Relaxed point defects in WSe2 (P63/mmc)

Each is one defect in a periodic cell, named by the atoms that it adds and removes. Nearby atoms may have rearranged, and its site needn't be the most stable one. Unless it was free, the lattice is the bulk crystal's, which may come from another functional.

One W vacancy (Se76W37, charge -4), relaxed in r2SCAN+rVV10:
113
Lattice="-11.5492 -8.5731 0 -13.1991 5.7154 0 -6.5995 0 -13.1494" pbc="T T T"
Se -16.47 -7.631 -11.467
Se -24.706 -4.772 -11.528
Se -21.381 -4.799 -11.493
Se -14.89 -4.791 -11.507
Se -18.144 -4.677 -11.507
Se -26.36 -1.927 -11.525
Se -23.068 -1.916 -11.528
Se -16.503 -1.85 -11.54
Se -13.231 -1.927 -11.526
Se -9.955 -1.934 -11.542
Se -19.8 -1.833 -11.543
Se -24.771 0.932 -11.524
Se -11.596 0.922 -11.534
Se -8.293 0.917 -11.462
Se -21.458 0.988 -11.524
Se -18.156 1 -11.527
Se -14.851 0.959 -11.535
Se -16.456 3.8 -11.535
Se -19.798 3.875 -11.493
W -14.804 -6.711 -9.858
W -26.358 -3.833 -9.861
W -23.058 -3.822 -9.864
W -13.226 -3.831 -9.862
W -19.752 -3.712 -9.871
W -16.509 -3.728 -9.869
W -24.717 -0.974 -9.863
W -11.588 -0.98 -9.861
W -8.346 -0.987 -9.858
W -21.445 -0.915 -9.864
W -18.153 -0.903 -9.866
W -14.858 -0.93 -9.864
W -9.952 1.824 -9.86
W -23.137 1.9 -9.862
W -19.804 1.944 -9.861
W -16.479 1.91 -9.863
W -13.214 1.896 -9.862
W -18.066 4.755 -9.859
Se -18.142 -4.713 -8.273
Se -16.449 -7.643 -8.227
Se -21.376 -4.793 -8.237
Se -14.894 -4.787 -8.218
Se -11.572 -4.785 -8.2
Se -26.355 -1.928 -8.197
Se -23.067 -1.916 -8.199
Se -16.507 -1.856 -8.191
Se -13.233 -1.927 -8.198
Se -9.957 -1.937 -8.179
Se -19.798 -1.841 -8.19
Se -11.597 0.923 -8.189
Se -8.305 0.91 -8.237
Se -21.457 0.985 -8.2
Se -18.156 0.996 -8.199
Se -14.852 0.956 -8.19
Se -16.453 3.797 -8.187
Se -13.155 3.801 -8.197
Se -19.796 3.873 -8.227
Se -18.149 -6.666 -4.964
Se -14.85 -6.67 -4.963
Se -23.097 -3.807 -4.952
Se -19.799 -3.809 -4.961
Se -16.5 -3.812 -4.963
Se -13.199 -3.813 -4.952
Se -21.452 -0.952 -4.951
Se -18.151 -0.953 -4.955
Se -14.848 -0.952 -4.953
Se -11.551 -0.953 -4.953
Se -8.253 -0.949 -4.965
Se -4.949 -0.947 -4.965
Se -19.802 1.908 -4.953
Se -16.499 1.908 -4.953
Se -13.199 1.911 -4.951
Se -9.899 1.906 -4.963
Se -14.849 4.767 -4.953
Se -11.549 -6.666 -4.946
Se -9.901 -3.811 -4.949
W -13.205 -7.618 -3.283
W -21.45 -4.76 -3.286
W -18.148 -4.759 -3.294
W -14.85 -4.766 -3.288
W -11.55 -4.76 -3.28
W -8.252 -4.766 -3.285
W -23.096 -1.905 -3.28
W -19.803 -1.905 -3.287
W -16.5 -1.909 -3.291
W -13.201 -1.909 -3.285
W -9.898 -1.904 -3.288
W -6.601 -1.9 -3.29
W -18.15 0.955 -3.289
W -14.849 0.955 -3.287
W -11.548 0.956 -3.288
W -8.251 0.951 -3.296
W -4.946 0.954 -3.294
W -16.501 3.815 -3.288
W -13.198 3.817 -3.285
Se -14.851 -6.669 -1.615
Se -11.551 -6.668 -1.612
Se -23.096 -3.805 -1.609
Se -19.798 -3.81 -1.622
Se -16.498 -3.813 -1.622
Se -13.199 -3.811 -1.611
Se -9.902 -3.809 -1.612
Se -6.602 -3.807 -1.623
Se -21.451 -0.955 -1.608
Se -18.149 -0.952 -1.624
Se -14.852 -0.952 -1.623
Se -11.549 -0.952 -1.621
Se -8.25 -0.949 -1.624
Se -4.951 -0.948 -1.622
Se -16.5 1.908 -1.623
Se -13.198 1.911 -1.62
Se -9.897 1.906 -1.625
Se -6.6 1.907 -1.63
Se -14.852 4.769 -1.613

One Se vacancy (Se75W38, charge -2), loosely relaxed in r2SCAN+rVV10:
113
Lattice="-11.5492 -8.5731 0 -13.1991 5.7154 0 -6.5995 0 -13.1494" pbc="T T T"
Se -16.494 -7.62 -11.536
Se -24.747 -4.761 -11.529
Se -21.447 -4.76 -11.533
Se -18.147 -4.758 -11.536
Se -14.847 -4.76 -11.536
Se -26.397 -1.906 -11.536
Se -23.095 -1.906 -11.532
Se -19.797 -1.902 -11.531
Se -16.497 -1.902 -11.53
Se -13.196 -1.901 -11.53
Se -9.897 -1.901 -11.532
Se -24.746 0.953 -11.533
Se -21.447 0.955 -11.53
Se -18.149 0.954 -11.529
Se -14.849 0.956 -11.527
Se -11.545 0.956 -11.531
Se -8.249 0.955 -11.536
Se -19.798 3.812 -11.532
Se -16.496 3.815 -11.53
W -18.146 -6.666 -9.876
W -14.847 -6.664 -9.87
W -26.397 -3.805 -9.865
W -23.093 -3.81 -9.864
W -19.798 -3.811 -9.867
W -16.497 -3.811 -9.868
W -13.198 -3.808 -9.868
W -24.747 -0.953 -9.868
W -21.446 -0.95 -9.865
W -18.148 -0.951 -9.863
W -14.847 -0.95 -9.864
W -11.546 -0.947 -9.865
W -8.246 -0.946 -9.866
W -23.096 1.91 -9.868
W -19.797 1.91 -9.863
W -16.499 1.911 -9.864
W -13.195 1.907 -9.865
W -9.896 1.911 -9.866
W -18.147 4.767 -9.866
Se -16.499 -7.613 -8.203
Se -21.445 -4.762 -8.198
Se -18.146 -4.768 -8.204
Se -14.847 -4.762 -8.204
Se -11.547 -4.761 -8.204
Se -26.399 -1.9 -8.2
Se -23.097 -1.904 -8.201
Se -19.798 -1.908 -8.2
Se -16.497 -1.908 -8.202
Se -13.196 -1.903 -8.201
Se -9.896 -1.901 -8.2
Se -21.448 0.956 -8.201
Se -18.147 0.955 -8.198
Se -14.848 0.956 -8.2
Se -11.545 0.956 -8.198
Se -8.243 0.959 -8.202
Se -19.797 3.818 -8.198
Se -16.499 3.817 -8.199
Se -13.197 3.813 -8.199
Se -11.56 -6.656 -4.981
Se -14.91 -6.63 -4.981
Se -16.517 -3.916 -4.968
Se -23.075 -3.817 -4.97
Se -13.206 -3.807 -4.969
Se -9.881 -3.783 -4.979
Se -21.435 -0.969 -4.987
Se -18.155 -0.973 -4.987
Se -14.858 -0.962 -4.99
Se -11.537 -0.939 -4.97
Se -16.518 1.935 -4.992
Se -13.189 1.914 -4.979
Se -9.825 1.912 -4.958
Se -19.799 1.957 -4.969
Se -14.86 4.781 -4.977
Se -19.729 -3.943 -4.93
Se -8.223 -0.807 -4.911
Se -4.994 -0.791 -4.915
W -13.214 -7.599 -3.315
W -18.074 -4.988 -3.287
W -21.46 -4.804 -3.281
W -14.834 -4.777 -3.286
W -8.24 -4.763 -3.324
W -11.541 -4.748 -3.319
W -23.098 -1.899 -3.324
W -19.792 -1.933 -3.324
W -16.503 -1.928 -3.328
W -13.202 -1.895 -3.319
W -9.895 -1.884 -3.3
W -6.613 -1.85 -3.291
W -18.152 0.958 -3.33
W -14.863 0.957 -3.333
W -11.54 0.965 -3.306
W -16.509 3.837 -3.316
W -13.196 3.824 -3.32
W -8.256 1.058 -3.177
W -4.97 1.138 -3.227
Se -11.546 -6.657 -1.661
Se -19.746 -3.852 -1.668
Se -16.529 -3.831 -1.653
Se -9.886 -3.804 -1.657
Se -6.595 -3.791 -1.664
Se -21.434 -0.964 -1.666
Se -18.151 -0.964 -1.678
Se -14.865 -0.951 -1.666
Se -16.51 1.918 -1.668
Se -13.217 1.91 -1.665
Se -14.855 4.773 -1.663
Se -14.823 -6.662 -1.597
Se -23.101 -3.796 -1.645
Se -13.186 -3.792 -1.646
Se -11.556 -0.944 -1.65
Se -8.266 -0.934 -1.616
Se -4.944 -0.897 -1.649
Se -9.945 1.911 -1.578
Se -6.611 1.872 -1.478
